Relaxed structures: Sr3ScCrO6

The amount of Ba in Sr3ScCrO6 was varied, by putting it in place of one Sr atom in cells of 44 and 22 atoms. In each cell the atoms and the lattice relaxed.

Ba substituting for Sr in Sr3ScCrO6 (R-3c), 8.33% Ba, spin-polarized, not the ground state, relaxed in HSE06:
{"group": "C2", "cell": {"a": 15.576, "b": 9.728, "c": 9.232, "beta": 121.28}, "sites": [["Ba", "2b", 0, 0.0071, 0.5], ["Cr", "4c", 0.1255, 0.3769, 0.3751], ["Cr", "4c", 0.127, 0.8734, 0.8796], ["O", "4c", 0.016, 0.9402, 0.2295], ["O", "4c", 0.017, 0.441, 0.7356], ["O", "4c", 0.0777, 0.7148, 0.9538], ["O", "4c", 0.0789, 0.2198, 0.4528], ["O", "4c", 0.1076, 0.2813, 0.1674], ["O", "4c", 0.1103, 0.7766, 0.6736], ["O", "4c", 0.142, 0.4715, 0.5807], ["O", "4c", 0.1439, 0.9676, 0.0848], ["O", "4c", 0.173, 0.5355, 0.2977], ["O", "4c", 0.1774, 0.0329, 0.8064], ["O", "4c", 0.2314, 0.3083, 0.0111], ["O", "4c", 0.2319, 0.8121, 0.5148], ["Sc", "2a", 0, 0.8739, 0], ["Sc", "2b", 0, 0.3779, 0.5], ["Sc", "4c", 0.2488, 0.3744, 0.2472], ["Sr", "2a", 0, 0.5106, 0], ["Sr", "4c", 0.0676, 0.1924, 0.8863], ["Sr", "4c", 0.0677, 0.6918, 0.3849], ["Sr", "4c", 0.1824, 0.5572, 0.865], ["Sr", "4c", 0.183, 0.0578, 0.3639], ["Sr", "4c", 0.2497, 0.7399, 0.2498]]}

Ba substituting for Sr in Sr3ScCrO6 (R-3c), 8.33% Ba, spin-polarized, not the ground state, relaxed in PBEsol:
{"group": "C2", "cell": {"a": 15.482, "b": 9.651, "c": 9.17, "beta": 121.38}, "sites": [["Ba", "2b", 0, 0.0067, 0.5], ["Cr", "4c", 0.1255, 0.377, 0.3751], ["Cr", "4c", 0.1268, 0.8734, 0.8793], ["O", "4c", 0.0163, 0.9406, 0.2306], ["O", "4c", 0.017, 0.4417, 0.7367], ["O", "4c", 0.0778, 0.7138, 0.9531], ["O", "4c", 0.0789, 0.219, 0.4517], ["O", "4c", 0.1068, 0.2812, 0.1666], ["O", "4c", 0.1097, 0.7759, 0.6729], ["O", "4c", 0.1428, 0.4714, 0.5816], ["O", "4c", 0.1444, 0.9679, 0.0852], ["O", "4c", 0.1731, 0.5364, 0.2984], ["O", "4c", 0.1773, 0.0339, 0.807], ["O", "4c", 0.2314, 0.3078, 0.0101], ["O", "4c", 0.2318, 0.8114, 0.5137], ["Sc", "2a", 0, 0.8737, 0], ["Sc", "2b", 0, 0.3777, 0.5], ["Sc", "4c", 0.2489, 0.3744, 0.2473], ["Sr", "2a", 0, 0.5098, 0], ["Sr", "4c", 0.0673, 0.192, 0.8855], ["Sr", "4c", 0.0673, 0.6916, 0.3842], ["Sr", "4c", 0.1827, 0.5575, 0.8656], ["Sr", "4c", 0.1833, 0.0583, 0.3646], ["Sr", "4c", 0.2497, 0.7406, 0.2499]]}

Ba substituting for Sr in Sr3ScCrO6 (R-3c), 8.33% Ba, spin-polarized, not the ground state, relaxed in r2SCAN:
{"group": "C2", "cell": {"a": 15.589, "b": 9.735, "c": 9.242, "beta": 121.29}, "sites": [["Ba", "2b", 0, 0.0065, 0.5], ["Cr", "4c", 0.1255, 0.377, 0.3751], ["Cr", "4c", 0.127, 0.8733, 0.8797], ["O", "4c", 0.0162, 0.9402, 0.2298], ["O", "4c", 0.0171, 0.4413, 0.7362], ["O", "4c", 0.0779, 0.7142, 0.9538], ["O", "4c", 0.079, 0.2195, 0.4525], ["O", "4c", 0.1073, 0.2812, 0.1671], ["O", "4c", 0.1102, 0.7759, 0.6736], ["O", "4c", 0.1423, 0.4717, 0.5811], ["O", "4c", 0.1442, 0.9679, 0.0851], ["O", "4c", 0.173, 0.536, 0.2979], ["O", "4c", 0.1775, 0.0334, 0.8067], ["O", "4c", 0.2312, 0.3081, 0.0104], ["O", "4c", 0.2317, 0.8119, 0.5142], ["Sc", "2a", 0, 0.8737, 0], ["Sc", "2b", 0, 0.3779, 0.5], ["Sc", "4c", 0.2488, 0.3744, 0.2471], ["Sr", "2a", 0, 0.5097, 0], ["Sr", "4c", 0.0672, 0.192, 0.8855], ["Sr", "4c", 0.0673, 0.6916, 0.3841], ["Sr", "4c", 0.1828, 0.5575, 0.8657], ["Sr", "4c", 0.1834, 0.0583, 0.3646], ["Sr", "4c", 0.2497, 0.7407, 0.25]]}

Ba substituting for Sr in Sr3ScCrO6 (R-3c), 16.7% Ba, spin-polarized, not the ground state, relaxed in HSE06:
22
Lattice="4.8849 2.8538 3.6651 -4.8849 2.8538 3.6651 0 -5.634 3.6088" pbc="T T T"
Sc -0.017 0.018 2.735
Cr -0.003 -5.593 3.608
O -0.927 -1.254 4.216
O 1.522 -0.167 4.224
O -0.646 1.411 4.184
Sr 1.323 -2.799 4.539
Sr -3.092 0.286 4.556
Sr 1.793 2.605 4.578
O -0.927 -4.343 4.862
O -3.363 3.057 4.91
O 4.238 1.48 4.951
Cr -0.003 -0.004 5.471
O 3.333 -2.881 6.005
O -4.255 -1.334 5.998
O 0.956 4.476 6.07
Sr -1.783 -2.524 6.351
Sr 3.102 -0.22 6.393
Ba -1.295 2.872 6.4
O 0.63 -1.409 6.745
O -1.552 0.138 6.738
O 0.956 1.268 6.73
Sc 0.012 0.055 8.204

Ba substituting for Sr in Sr3ScCrO6 (R-3c), 16.7% Ba, spin-polarized, not the ground state, relaxed in PBEsol:
22
Lattice="4.8459 2.8297 3.6431 -4.8459 2.8297 3.6431 0 -5.5883 3.5886" pbc="T T T"
Sc -0.014 0.018 2.719
Cr -0.004 -5.55 3.586
O -0.919 -1.252 4.196
O 1.518 -0.158 4.209
O -0.647 1.406 4.165
Sr 1.304 -2.776 4.513
Sr -3.066 0.29 4.529
Sr 1.78 2.575 4.552
O -0.919 -4.301 4.83
O 4.199 1.46 4.916
O -3.328 3.024 4.871
Cr -0.004 -0.003 5.44
O 3.296 -2.854 5.976
O -4.216 -1.319 5.972
O 0.953 4.43 6.037
Sr -1.772 -2.499 6.315
Sr 3.074 -0.224 6.354
Ba -1.281 2.847 6.362
O 0.63 -1.404 6.697
O -1.55 0.131 6.693
O 0.953 1.264 6.687
Sc 0.012 0.053 8.156

Ba substituting for Sr in Sr3ScCrO6 (R-3c), 16.7% Ba, spin-polarized, not the ground state, relaxed in r2SCAN:
22
Lattice="4.889 2.8581 3.6694 -4.889 2.8581 3.6694 0 -5.6393 3.6104" pbc="T T T"
Sc -0.016 0.019 2.737
Cr -0.004 -5.597 3.609
O -0.929 -1.258 4.221
O 1.527 -0.165 4.233
O -0.648 1.416 4.188
Sr 1.315 -2.8 4.542
Sr -3.092 0.295 4.56
Sr 1.797 2.601 4.584
O -0.929 -4.343 4.864
O -3.362 3.061 4.911
O 4.241 1.481 4.956
Cr -0.004 -0.004 5.476
O 3.331 -2.879 6.012
O -4.258 -1.329 6.006
O 0.962 4.482 6.078
Sr -1.788 -2.519 6.356
Sr 3.101 -0.224 6.398
Ba -1.29 2.877 6.407
O 0.631 -1.414 6.748
O -1.558 0.137 6.742
O 0.962 1.272 6.736
Sc 0.012 0.058 8.212
